Relaxed surfaces of BaLi2Bi4O12 (C2/m)

Miller indices refer to the conventional cell with roughly a = 5.6 Å, b = 9.6 Å, c = 10.6 Å, beta = 101.4°. A slab's termination, or an adsorbate's site, needn't be the most stable one. Unless it was free, the lattice is the bulk crystal's, which may come from another functional.

A (001) slab (1 Ba, 4 Bi, 2 Li and 12 O atoms), relaxed in r2SCAN+rVV10:
19
Lattice="5.5539 0 0 -2.7442 4.8285 0 0 0 24.6727" pbc="T T F"
Li 0.007 0.012 8.038
O 3.62 0.006 8.346
O 0.988 1.697 8.345
O -1.784 3.151 8.346
Bi 2.797 1.617 9.452
Bi 0.024 3.23 9.452
O 2.12 0.012 10.642
O -1.037 1.849 10.642
O 1.744 2.997 10.643
Ba 0 0 12.336
O 1.066 1.832 14.03
O 3.846 2.98 14.031
O 0.69 4.816 14.031
Bi 2.786 1.598 15.22
Bi 0.013 3.212 15.22
O 4.593 1.678 16.326
O 1.822 3.131 16.327
O -0.811 4.823 16.326
Li 2.802 4.816 16.635

A (001) slab (2 Ba, 8 Bi, 4 Li and 24 O atoms), relaxed in r2SCAN+rVV10 with the first 20 atoms held:
38
Lattice="5.5539 0 0 -2.7442 4.8285 0 0 0 35.0851" pbc="T T F"
Ba 0 0 12.336
O 1.075 1.847 14.02
O 3.833 2.967 14.013
O 0.685 4.798 14.013
Bi 2.788 1.583 15.205
Bi -0.001 3.206 15.205
O 4.59 1.668 16.291
O -0.818 4.815 16.291
O 1.807 3.106 16.355
Li 0.023 0.039 16.773
Li 1.732 2.976 18.312
O 2.757 4.738 18.73
O 2.718 1.347 18.794
O -0.172 3.029 18.794
Bi 4.52 1.432 19.88
Bi -0.989 4.637 19.88
O 3.476 0.049 21.073
O 0.68 1.168 21.065
O -1.675 3.046 21.073
Ba 1.754 3.015 22.749
Li 0.007 0.012 8.038
O 3.62 0.006 8.346
O 0.988 1.697 8.345
O -1.784 3.151 8.346
Bi 2.797 1.617 9.452
Bi 0.024 3.23 9.452
O 2.12 0.012 10.642
O -1.037 1.849 10.642
O 1.744 2.997 10.643
O 0.011 0.018 24.443
O 2.791 1.166 24.443
O -0.365 3.003 24.443
Bi 4.512 1.398 25.633
Bi -1.013 4.613 25.633
O 0.767 1.318 26.74
O 3.688 3.009 26.739
O 0.794 4.693 26.739
Li 1.747 3.003 27.048
